Relaxed surfaces of Ba2BiScO6 (Fm-3m)

Miller indices refer to the conventional cell with roughly a = 8.4 Å. A slab's termination, or an adsorbate's site, needn't be the most stable one. Unless it was free, the lattice is the bulk crystal's, which may come from another functional.

A (311) slab (20 Ba, 10 Bi, 60 O and 10 Sc atoms), relaxed in r2SCAN:
100
Lattice="5.9276 0 0 0 19.6598 0 0 0 28.4378" pbc="T T F"
Bi 0 0.27 7.869
O 0.752 10.986 8.36
O 5.175 10.986 8.36
O 1.53 1.288 8.726
O 4.398 1.288 8.726
O 0 6.519 8.666
Ba 0 16.052 8.711
O 2.964 16.364 8.651
Ba 2.964 6.429 8.769
Sc 2.964 2.663 9.341
Sc 0 12.566 9.357
O 0 18.552 9.453
O 1.447 13.916 9.632
O 4.48 13.916 9.632
O 1.575 4.114 9.698
O 4.352 4.114 9.698
O 2.964 8.77 9.841
Ba 0 8.909 9.772
Ba 2.964 18.742 9.863
Bi 0 5.35 10.343
Bi 2.964 15.183 10.337
Ba 2.964 11.362 10.779
Ba 0 1.852 11.096
O 1.44 16.487 11.109
O 4.487 16.487 11.109
O 2.964 1.969 11.179
O 1.494 6.62 11.21
O 4.433 6.62 11.21
O 0 11.761 11.158
Sc 2.964 8.053 11.666
Sc 0 17.872 11.698
O 1.485 19.283 12.124
O 4.443 19.283 12.124
O 0 4.32 12.224
O 2.964 14.172 12.193
Ba 2.964 4.517 12.333
O 1.479 9.471 12.262
O 4.448 9.471 12.262
Ba 0 14.311 12.353
Bi 2.964 0.881 12.965
Bi 0 10.723 12.995
Ba 0 7.126 13.524
Ba 2.964 16.94 13.573
O 0 17.133 13.61
O 1.471 2.17 13.682
O 4.456 2.17 13.682
O 2.964 7.334 13.719
O 1.469 12.022 13.726
O 4.459 12.022 13.726
Sc 0 3.575 14.219
Sc 2.964 13.404 14.219
O 1.469 14.787 14.712
O 4.459 14.787 14.712
O 2.964 19.474 14.719
O 1.471 4.979 14.756
O 4.456 4.979 14.756
O 0 9.676 14.828
Ba 0 0.023 14.914
Ba 2.964 9.869 14.864
Bi 0 16.086 15.443
Bi 2.964 6.268 15.473
Ba 2.964 2.632 16.104
Ba 0 12.498 16.085
O 0 2.829 16.214
O 2.964 12.636 16.245
O 1.479 17.338 16.176
O 4.448 17.338 16.176
O 1.485 7.526 16.313
O 4.443 7.526 16.313
Sc 0 8.937 16.74
Sc 2.964 18.756 16.772
O 1.494 0.529 17.228
O 4.433 0.529 17.228
O 2.964 5.18 17.259
Ba 0 5.297 17.342
O 1.44 10.322 17.329
O 4.487 10.322 17.329
O 0 15.048 17.28
Ba 2.964 15.446 17.658
Bi 0 1.799 18.095
Bi 2.964 11.626 18.101
Ba 2.964 8.067 18.575
O 2.964 18.039 18.597
O 1.575 3.035 18.74
O 4.352 3.035 18.74
Ba 0 17.9 18.665
O 1.447 12.893 18.805
O 4.48 12.893 18.805
O 0 8.257 18.984
Sc 2.964 4.486 19.097
Sc 0 14.243 19.081
Ba 2.964 0.72 19.669
O 1.53 5.861 19.712
O 4.398 5.861 19.712
Ba 0 10.757 19.727
O 0 0.63 19.772
O 2.964 10.445 19.787
O 0.752 15.823 20.078
O 5.175 15.823 20.078
Bi 0 6.879 20.568

A (311) slab (10 Ba, 5 Bi, 30 O and 5 Sc atoms), relaxed in r2SCAN with the first 20 atoms held:
50
Lattice="5.9276 0 0 -2.9638 9.8299 0 0 0 27.8063" pbc="T T F"
Sc 2.964 8.043 11.691
O 0 4.469 12.322
Ba 2.964 4.468 12.323
O -1.481 9.384 12.324
O 1.481 9.384 12.324
Bi 2.964 0.894 12.955
O 1.483 2.233 13.587
O 4.445 2.233 13.587
Ba 0 7.149 13.587
O 2.964 7.149 13.588
Sc 0 3.575 14.219
O 2.964 0.001 14.85
Ba 0 0 14.851
O 1.483 4.916 14.851
O 4.445 4.916 14.851
Bi 2.964 6.255 15.483
O 0 2.68 16.116
Ba 2.964 2.681 16.115
O -1.483 7.595 16.114
O 1.483 7.595 16.114
Bi 0 0.212 7.864
O 0 6.459 8.622
O 1.526 1.277 8.651
O 4.401 1.277 8.651
Ba 2.964 6.187 8.766
Sc 2.964 2.582 9.311
O 2.964 8.764 9.523
O 1.572 4.057 9.751
O 4.356 4.057 9.751
Ba 0 8.871 9.921
Bi 0 5.345 10.358
O -1.512 6.701 11.041
O 1.512 6.701 11.041
O 2.964 1.804 11.08
Ba 0 1.852 11.148
Sc 0 8.944 16.811
O 1.517 0.535 17.29
O 4.411 0.535 17.29
O 2.964 5.338 17.356
Ba 0 5.572 17.657
Bi 0 1.79 18.068
O 0 8.188 18.624
O 1.497 3.12 18.683
O 4.431 3.12 18.683
Ba 2.964 8.049 18.712
Sc 2.964 4.393 19.118
Ba 2.964 0.675 19.707
O 0 0.655 19.775
O 2.212 5.974 20.122
O 3.715 5.974 20.122

A (210) slab (12 Ba, 6 Bi, 36 O and 6 Sc atoms), relaxed in r2SCAN:
60
Lattice="8.383 0 0 -4.1915 9.3724 0 0 0 27.048" pbc="T T F"
O 2.753 6.116 7.556
Ba 2.083 8.72 8.109
O 2.529 4.81 8.221
Bi -0.084 5.615 8.723
O -2.194 5.387 8.879
O -0.212 1.039 8.951
O 4.483 1.031 8.969
Sc 4.23 5.729 8.975
Ba 2.187 2.586 9.667
O 0.237 7.417 9.704
O 3.997 7.477 9.814
Ba 6.255 2.729 9.923
O 0.15 4.583 10.526
Sc -0.007 9.369 10.616
Bi 0.022 0.007 10.726
O 2.104 0.012 10.721
O 4.013 4.619 10.667
O 2.106 9.31 10.901
O 0.02 1.859 11.738
O 4.162 1.869 11.698
Ba -2.077 6.607 11.69
Ba 2.071 6.595 11.725
O 6.284 3.823 12.446
Sc 0.017 3.731 12.553
Bi 4.178 3.753 12.588
O -0.102 8.363 12.577
O 4.316 8.377 12.577
O 2.085 3.753 12.685
Ba 2.116 0.94 13.512
Ba 6.267 0.934 13.536
O -0.036 5.616 13.516
O 4.228 5.631 13.532
O 2.106 7.494 14.363
O -0.124 2.87 14.471
O 4.293 2.884 14.471
Bi 0.013 7.494 14.46
Sc 4.175 7.516 14.495
O -2.093 7.424 14.602
O 4.221 0.006 15.35
O 8.363 0.016 15.31
Ba 2.121 4.652 15.323
Ba 6.269 4.64 15.358
O 2.085 1.937 16.147
Bi -0.022 1.867 16.322
O 6.279 1.862 16.327
Sc 4.198 1.878 16.432
O 0.178 6.628 16.381
O 4.042 6.664 16.522
Ba -2.064 8.518 17.125
O 0.195 3.77 17.234
O 3.954 3.83 17.344
Ba 2.004 8.661 17.381
O 0.212 0.835 18.097
O 3.9 0.843 18.079
Sc -0.038 5.518 18.073
O -1.997 5.86 18.169
Bi 4.275 5.632 18.325
O 1.663 6.437 18.827
Ba 2.108 2.527 18.939
O 1.438 5.13 19.492

A (100) slab (6 Ba, 3 Bi, 18 O and 3 Sc atoms), relaxed in r2SCAN with the first 10 atoms held:
30
Lattice="5.9276 0 0 0 5.9276 0 0 0 26.2799" pbc="T T F"
O 0 0 12.091
Ba 2.964 0 12.093
Ba 0 2.964 12.093
O 2.964 2.964 12.094
Sc 0 0 14.188
O 1.483 1.483 14.188
O 4.445 1.483 14.188
Bi 2.964 2.964 14.188
O 1.483 4.445 14.188
O 4.445 4.445 14.188
O 0 0 7.892
O 2.964 2.964 7.908
Ba 2.964 0 8.061
Ba 0 2.964 8.061
Sc 2.964 2.964 9.906
Bi 0 0 9.986
O 1.479 1.479 9.978
O 4.449 1.479 9.978
O 1.479 4.449 9.978
O 4.449 4.449 9.978
O 0 0 16.264
Ba 2.964 0 16.334
Ba 0 2.964 16.334
O 2.964 2.964 16.315
Bi 0 0 18.315
O 1.476 1.476 18.316
O 4.451 1.476 18.316
Sc 2.964 2.964 18.302
O 1.476 4.451 18.316
O 4.451 4.451 18.316

A (211) slab (12 Ba, 6 Bi, 36 O and 6 Sc atoms), relaxed in r2SCAN:
60
Lattice="5.9276 0 0 0 14.5197 0 0 0 26.068" pbc="T T F"
O 2.213 10.806 7.649
O 3.715 10.806 7.649
Bi 2.964 4.874 8.743
Ba 2.964 8.589 8.709
O 0 8.597 8.905
Ba 2.964 1.15 8.988
O 0 1.51 8.96
Sc 2.964 12.139 8.954
O 1.524 13.421 9.498
O 4.404 13.421 9.498
O 1.512 5.951 9.646
O 4.416 5.951 9.646
Ba 0 10.721 10.246
O 2.964 3.447 10.259
Sc 0 7.301 10.283
Bi 0 0.034 10.387
O 2.964 10.936 10.523
Ba 0 3.652 10.604
O 1.497 8.493 11.306
O 4.43 8.493 11.306
O 1.521 1.142 11.414
O 4.406 1.142 11.414
O 0 13.247 12.043
O 0 6.088 12.186
Ba 2.964 6.117 12.23
Bi 2.964 9.645 12.208
Ba 2.964 13.331 12.246
Sc 2.964 2.395 12.285
O 1.471 3.651 12.964
O 4.457 3.651 12.964
O 1.493 10.869 13.104
O 4.434 10.869 13.104
Ba 0 1.188 13.822
Ba 0 8.402 13.838
Sc 0 12.125 13.783
Bi 0 4.875 13.86
O 2.964 8.432 13.882
O 2.964 1.273 14.025
O 1.442 13.378 14.654
O 4.485 13.378 14.654
O 1.466 6.027 14.762
O 4.461 6.027 14.762
O 0 3.584 15.544
Ba 2.964 10.867 15.464
Bi 2.964 14.485 15.68
Ba 2.964 3.798 15.822
Sc 2.964 7.219 15.785
O 0 11.073 15.809
O 1.452 8.568 16.422
O 4.476 8.568 16.422
O 1.44 1.099 16.57
O 4.488 1.099 16.57
Sc 0 2.38 17.114
O 2.964 13.009 17.108
Ba 0 13.37 17.08
O 2.964 5.923 17.163
Bi 0 9.645 17.325
Ba 0 5.931 17.359
O 0.751 3.714 18.419
O 5.176 3.714 18.419
